Relaxed structures: Fm-3m Au(111) on P63/mmc Al5C3N(0001)

4 cells of Au(111) on 3 of Al5C3N(0001), with [1-10] along [1-100]; the film is strained by −1.0% and −1.0% in the plane and +1.5% along its normal. The learned potential PET-MAD placed the film on the substrate, for up to three pairs of terminations. DFT then relaxed up to 6 Å on each side of the interface, with the rest of the substrate held and the rest of the film rigid, and the same atoms of each slab alone.

The interface (Al30Au20C18N6), relaxed in r2SCAN+rVV10:
74
Lattice="0 5.7543 0 -4.9834 -2.8772 0 0 0 44.8" pbc="T T F"
N -3.32 -0.003 6.848
N -4.981 2.874 6.848
N -1.659 2.874 6.848
Al -4.982 0.956 6.988
Al -1.66 0.956 6.988
Al -3.321 3.833 6.988
Al -3.321 -0.004 8.879
Al -4.982 2.873 8.879
Al -1.66 2.873 8.879
C -4.981 0.955 9.199
C -1.659 0.955 9.199
C -3.32 3.832 9.199
Al -3.322 -1.918 11.111
Al -1.661 0.959 11.111
Al 0 3.836 11.111
C -3.322 0 12.101
C 0 0 12.101
C -1.661 2.877 12.101
Al -1.661 -0.959 13.092
Al -3.322 1.918 13.092
Al 0 1.918 13.092
C -1.661 -0.959 15.008
C -3.322 1.918 15.008
C 0 1.918 15.008
Al -3.322 0 15.3
Al 0 0 15.3
Al -1.661 2.877 15.3
Al -1.661 -0.959 17.29
N -3.322 0 17.29
N 0 0 17.29
Al -3.322 1.918 17.29
Al 0 1.918 17.29
N -1.661 2.877 17.29
Al -3.322 0 19.28
Al 0 0 19.28
Al -1.661 2.877 19.28
C -1.661 -0.959 19.572
C -3.322 1.918 19.572
C 0 1.918 19.572
Al -3.338 1.909 21.489
Al 0 1.936 21.489
Al -1.645 4.786 21.489
C -3.332 0.005 22.479
C -1.651 2.882 22.48
C 0 5.743 22.48
Al -3.323 -1.917 23.459
Al -1.662 0.958 23.459
Al -0.001 3.836 23.525
C -3.325 -1.917 25.368
C -1.665 0.96 25.37
C -0.003 3.838 25.479
Al -3.296 -0.017 25.743
Al -0.001 0.033 25.742
Al -1.691 2.861 25.742
Au -0.005 3.829 27.987
Au -2.493 -0.487 28.308
Au -0.001 0.953 28.302
Au -2.494 2.383 28.304
Au -4.162 -0.456 30.648
Au -4.163 2.381 30.647
Au -1.657 0.956 30.708
Au -1.641 3.833 30.653
Au -3.315 -1.91 33.044
Au -0.823 -0.472 33.044
Au -3.315 0.967 33.044
Au -0.823 2.405 33.044
Au -4.976 -1.913 35.455
Au -2.484 -0.474 35.455
Au -4.976 0.964 35.455
Au -2.484 2.403 35.455
Au -4.144 -0.47 37.926
Au -1.653 0.969 37.926
Au -4.144 2.407 37.926
Au -1.653 3.846 37.926

The strained slab of Fm-3m Au(111) alone (Au20), relaxed in r2SCAN+rVV10:
20
Lattice="0 5.7543 0 -4.9834 -2.8772 0 0 0 23.04" pbc="T T F"
Au -2.517 -0.535 6.728
Au -0.025 0.903 6.728
Au -2.517 2.342 6.728
Au -0.025 3.781 6.728
Au -4.164 -0.508 9.142
Au -1.672 0.93 9.142
Au -4.164 2.369 9.142
Au -1.672 3.808 9.142
Au -3.323 0.951 11.519
Au -0.831 2.39 11.519
Au -3.323 3.828 11.519
Au -0.831 5.267 11.519
Au -2.492 -0.49 13.93
Au 0 0.949 13.93
Au -2.492 2.387 13.93
Au 0 3.826 13.93
Au -4.152 -0.486 16.401
Au -1.661 0.953 16.401
Au -4.152 2.391 16.401
Au -1.661 3.83 16.401

The interface (Al30Au20C18N6), relaxed in r2SCAN+rVV10:
74
Lattice="0 5.7543 0 -4.9834 -2.8772 0 0 0 44.8" pbc="T T F"
Al -3.323 -0.001 6.74
Al -1.662 2.876 6.74
Al -0.001 5.753 6.74
C -3.323 1.917 6.983
C -0.001 1.917 6.983
C -1.662 4.794 6.983
Al -4.98 -0.961 8.925
Al -3.319 1.916 8.925
Al -1.658 4.793 8.925
C -3.321 -0.002 9.932
C -4.983 2.875 9.932
C -1.66 2.875 9.932
Al -1.661 0.958 10.916
Al -3.322 3.835 10.916
Al 0 3.835 10.916
C -3.322 -1.918 12.83
C -1.661 0.959 12.83
C 0 3.836 12.83
Al -3.322 0 13.122
Al 0 0 13.122
Al -1.661 2.877 13.122
Al -3.322 -1.918 15.112
N -3.322 0 15.112
N 0 0 15.112
Al -1.661 0.959 15.112
N -1.661 2.877 15.112
Al 0 3.836 15.112
Al -3.322 0 17.103
Al 0 0 17.103
Al -1.661 2.877 17.103
C -3.322 -1.918 17.395
C -1.661 0.959 17.395
C 0 3.836 17.395
Al -3.322 -1.918 19.311
Al -1.661 0.959 19.311
Al 0 3.836 19.311
C -3.322 0 20.302
C 0 0 20.302
C -1.661 2.877 20.302
Al -1.66 -0.958 21.297
Al -3.323 1.919 21.3
Al 0 1.917 21.3
C -1.659 -0.956 23.212
C -3.324 1.921 23.216
C -0.001 1.917 23.216
Al -3.319 -0.001 23.518
Al -0.004 -0.001 23.518
Al -1.662 2.883 23.518
Al -1.666 -0.961 25.505
N -3.327 0.004 25.523
Al -3.317 1.916 25.452
Al 0 1.924 25.453
N -1.661 2.874 25.525
N -4.979 -2.873 25.557
Au -4.675 -2.698 28.288
Au -2.165 -1.248 28.344
Au -4.658 0.171 28.348
Au -2.18 1.64 28.348
Au -3.829 -1.243 30.749
Au -3.826 1.651 30.743
Au -1.331 0.209 30.75
Au -1.328 3.086 30.766
Au -2.983 0.228 33.125
Au -0.491 1.666 33.125
Au -2.983 3.105 33.125
Au -0.491 4.543 33.125
Au -4.644 -2.652 35.536
Au -2.152 -1.213 35.536
Au -4.644 0.225 35.536
Au -2.152 1.664 35.536
Au -3.813 -1.209 38.007
Au -1.321 0.23 38.007
Au -3.813 1.668 38.007
Au -1.321 3.107 38.007
